Relaxed structures: Ag2Cu2TeO6

Films of Ag2Cu2TeO6 with (010) faces were cut to different thicknesses. Each has the bulk's composition, and bare surfaces. Indices refer to the conventional cell of the ordered crystal (C2/m). The in-plane lattice was held at the bulk's, and all atoms relaxed.

Ag2Cu2TeO6 (C2/m), spin-polarized, not the ground state, relaxed in r2SCAN:
{"group": "C2/m", "cell": {"a": 5.611, "b": 8.768, "c": 6.166, "beta": 96.24}, "sites": [["Ag", "4g", 0, 0.172, 0], ["Cu", "4h", 0, 0.336, 0.5], ["O", "4i", 0.2025, 0.5, 0.6395], ["O", "8j", 0.1326, 0.1644, 0.6867], ["Te", "2c", 0, 0, 0.5]]}

Ag2Cu2TeO6 (C2/m), spin-polarized, not the ground state, relaxed in HSE06:
{"group": "C2/m", "cell": {"a": 5.659, "b": 8.795, "c": 6.321, "beta": 90.21}, "sites": [["Ag", "4g", 0, 0.1708, 0], ["Cu", "4h", 0, 0.3362, 0.5], ["O", "4i", 0.1885, 0.5, 0.371], ["O", "8j", 0.1066, 0.1633, 0.3205], ["Te", "2c", 0, 0, 0.5]]}

The (010) surface of Ag2Cu2TeO6 (C2/m), 4.4 Å film, spin-polarized, not the ground state, relaxed in r2SCAN:
11
Lattice="6.1635 -0.1902 0 -0.4398 5.5943 0 0 0 15.9588" pbc="T T F"
O 2.094 1.52 6.622
Ag -0.22 2.797 6.599
O 3.629 3.884 6.622
Cu 3.082 -0.095 6.768
O 4.357 1.419 7.979
Te 2.862 2.702 7.979
O 1.367 3.985 7.979
Cu 3.082 -0.095 9.19
O 2.094 1.52 9.337
O 3.629 3.884 9.337
Ag -0.22 2.797 9.36

The (010) surface of Ag2Cu2TeO6 (C2/m), 4.4 Å film, spin-polarized, not the ground state, relaxed in PBEsol:
11
Lattice="6.1675 -0.0001 0 -0.268 5.5786 0 0 0 15.9588" pbc="T T F"
O 2.139 1.615 6.62
Ag -0.134 2.789 6.637
O 3.76 3.963 6.62
Cu 3.084 0 6.769
O 4.466 1.544 7.979
Te 2.95 2.789 7.979
O 1.433 4.034 7.979
Cu 3.084 0 9.19
O 2.139 1.615 9.339
Ag -0.134 2.789 9.322
O 3.76 3.963 9.339

The (010) surface of Ag2Cu2TeO6 (C2/m), 4.4 Å film, spin-polarized, not the ground state, relaxed in HSE06:
11
Lattice="6.3181 0.1635 0 -0.1278 5.658 0 0 0 15.9588" pbc="T T F"
O 2.213 1.779 6.636
Ag -0.064 2.829 6.583
O 3.977 4.042 6.636
Cu 3.159 0.082 6.759
O 4.437 1.499 7.979
Te 3.095 2.911 7.979
O 1.754 4.323 7.979
Cu 3.159 0.082 9.2
O 2.213 1.779 9.323
O 3.977 4.042 9.323
Ag -0.064 2.829 9.376

The (010) surface of Ag2Cu2TeO6 (C2/m), 8.8 Å film, spin-polarized, not the ground state, relaxed in r2SCAN:
22
Lattice="6.1635 -0.1902 0 -0.4398 5.5943 0 0 0 20.3592" pbc="T T F"
O 1.904 1.579 6.718
O 3.819 3.825 6.718
Cu 3.082 -0.095 6.836
Ag -0.22 2.797 6.835
O 4.106 1.171 7.99
Te 2.862 2.702 7.952
O 1.618 4.233 7.99
Cu 3.082 -0.095 9.428
O 1.831 1.93 9.46
O 3.893 3.474 9.46
Ag -0.22 2.797 9.662
Ag 0 0 10.697
O 4.113 0.677 10.9
Cu 2.862 2.702 10.931
O 1.611 4.727 10.9
Te 3.082 -0.095 12.407
O 1.837 1.436 12.369
O 3.886 3.968 12.369
Ag 0 0 13.524
Cu 2.862 2.702 13.523
O 4.039 1.028 13.641
O 1.684 4.376 13.641

The (010) surface of Ag2Cu2TeO6 (C2/m), 8.8 Å film, spin-polarized, not the ground state, relaxed in PBEsol:
22
Lattice="6.1675 -0.0001 0 -0.268 5.5786 0 0 0 20.3592" pbc="T T F"
O 1.891 1.746 6.706
O 4.009 3.832 6.706
Cu 3.084 0 6.827
Ag -0.134 2.789 6.757
Te 2.95 2.789 7.948
O 4.113 1.199 7.997
O 1.786 4.379 7.997
Cu 3.084 0 9.404
O 1.884 2.044 9.476
O 4.016 3.534 9.476
Ag -0.134 2.789 9.555
Ag 0 0 10.804
O 4.15 0.745 10.883
O 1.75 4.834 10.883
Cu 2.95 2.789 10.955
Te 3.084 0 12.411
O 1.92 1.59 12.362
O 3.979 3.989 12.362
Cu 2.95 2.789 13.533
Ag 0 0 13.602
O 4.143 1.043 13.653
O 1.757 4.536 13.653

The (010) surface of Ag2Cu2TeO6 (C2/m), 8.8 Å film, spin-polarized, not the ground state, relaxed in HSE06:
22
Lattice="6.3181 0.1635 0 -0.1278 5.658 0 0 0 20.3592" pbc="T T F"
Ag -0.064 2.829 6.649
O 2.058 1.865 6.695
O 4.133 3.957 6.695
Cu 3.159 0.082 6.818
Te 3.095 2.911 7.944
O 4.184 1.291 7.991
O 2.007 4.531 7.991
Cu 3.159 0.082 9.449
O 2.018 2.216 9.43
O 4.172 3.605 9.43
Ag -0.064 2.829 9.548
Ag 0 0 10.812
O 4.236 0.776 10.929
Cu 3.095 2.911 10.91
O 1.955 5.045 10.929
Te 3.159 0.082 12.415
O 2.07 1.702 12.368
O 4.12 4.12 12.368
Cu 3.095 2.911 13.541
Ag 0 0 13.711
O 4.197 1.128 13.665
O 1.994 4.694 13.665

The (010) surface of Ag2Cu2TeO6 (C2/m), 13.2 Å film, spin-polarized, not the ground state, relaxed in r2SCAN:
33
Lattice="6.1635 -0.1902 0 -0.4398 5.5943 0 0 0 24.7596" pbc="T T F"
O 1.91 1.584 6.715
O 3.814 3.82 6.715
Cu 3.082 -0.095 6.837
Ag -0.22 2.797 6.831
O 4.106 1.164 8.006
Te 2.862 2.702 7.96
O 1.618 4.24 8.006
Cu 3.082 -0.095 9.425
O 1.84 1.912 9.457
O 3.883 3.492 9.457
Ag -0.22 2.797 9.656
Ag 0 0 10.868
O 4.183 0.602 10.934
Cu 2.862 2.702 10.931
O 1.541 4.802 10.934
Te 3.082 -0.095 12.38
O 2.104 1.59 12.38
O 3.62 3.814 12.38
O 4.183 0.602 13.826
Cu 2.862 2.702 13.828
O 1.541 4.802 13.826
Ag 0 0 13.892
Ag -0.22 2.797 15.104
Cu 3.082 -0.095 15.335
O 1.84 1.912 15.302
O 3.883 3.492 15.302
O 4.106 1.164 16.753
Te 2.862 2.702 16.799
O 1.618 4.24 16.753
Cu 3.082 -0.095 17.923
Ag -0.22 2.797 17.928
O 1.91 1.584 18.044
O 3.814 3.82 18.044

The (010) surface of Ag2Cu2TeO6 (C2/m), 13.2 Å film, spin-polarized, not the ground state, relaxed in PBEsol:
33
Lattice="6.1675 -0.0001 0 -0.268 5.5786 0 0 0 24.7596" pbc="T T F"
O 1.859 1.777 6.715
Ag -0.134 2.789 6.745
O 4.04 3.802 6.715
Cu 3.084 0 6.825
Te 2.95 2.789 7.941
O 4.101 1.195 8.005
O 1.798 4.384 8.005
Cu 3.084 0 9.388
O 1.904 2.04 9.497
O 3.996 3.538 9.497
Ag -0.134 2.789 9.551
Ag 0 0 10.913
O 4.21 0.669 10.928
Cu 2.95 2.789 10.922
O 1.69 4.909 10.928
Te 3.084 0 12.38
O 2.164 1.752 12.38
O 3.736 3.827 12.38
Ag 0 0 13.846
O 4.21 0.669 13.831
Cu 2.95 2.789 13.838
O 1.69 4.909 13.831
Ag -0.134 2.789 15.209
O 1.904 2.04 15.263
O 3.996 3.538 15.263
Cu 3.084 0 15.371
O 4.101 1.195 16.754
Te 2.95 2.789 16.819
O 1.798 4.384 16.754
Cu 3.084 0 17.934
O 1.859 1.777 18.044
Ag -0.134 2.789 18.015
O 4.04 3.802 18.044

The (010) surface of Ag2Cu2TeO6 (C2/m), 13.2 Å film, spin-polarized, not the ground state, relaxed in HSE06:
33
Lattice="6.3181 0.1635 0 -0.1278 5.658 0 0 0 24.7596" pbc="T T F"
Ag -0.064 2.829 6.642
O 2.062 1.869 6.692
O 4.128 3.953 6.692
Cu 3.159 0.082 6.81
O 4.181 1.283 8.001
Te 3.095 2.911 7.953
O 2.01 4.538 8.001
Cu 3.159 0.082 9.434
O 2.021 2.207 9.429
O 4.169 3.615 9.429
Ag -0.064 2.829 9.536
Ag 0 0 10.866
O 4.284 0.705 10.939
Cu 3.095 2.911 10.928
O 1.906 5.117 10.939
Te 3.159 0.082 12.38
O 2.315 1.819 12.38
O 3.875 4.003 12.38
O 4.284 0.705 13.821
Cu 3.095 2.911 13.832
O 1.906 5.117 13.821
Ag 0 0 13.893
Ag -0.064 2.829 15.223
Cu 3.159 0.082 15.326
O 2.021 2.207 15.331
O 4.169 3.615 15.331
O 4.181 1.283 16.759
Te 3.095 2.911 16.807
O 2.01 4.538 16.759
Cu 3.159 0.082 17.95
O 2.062 1.869 18.068
Ag -0.064 2.829 18.117
O 4.128 3.953 18.068
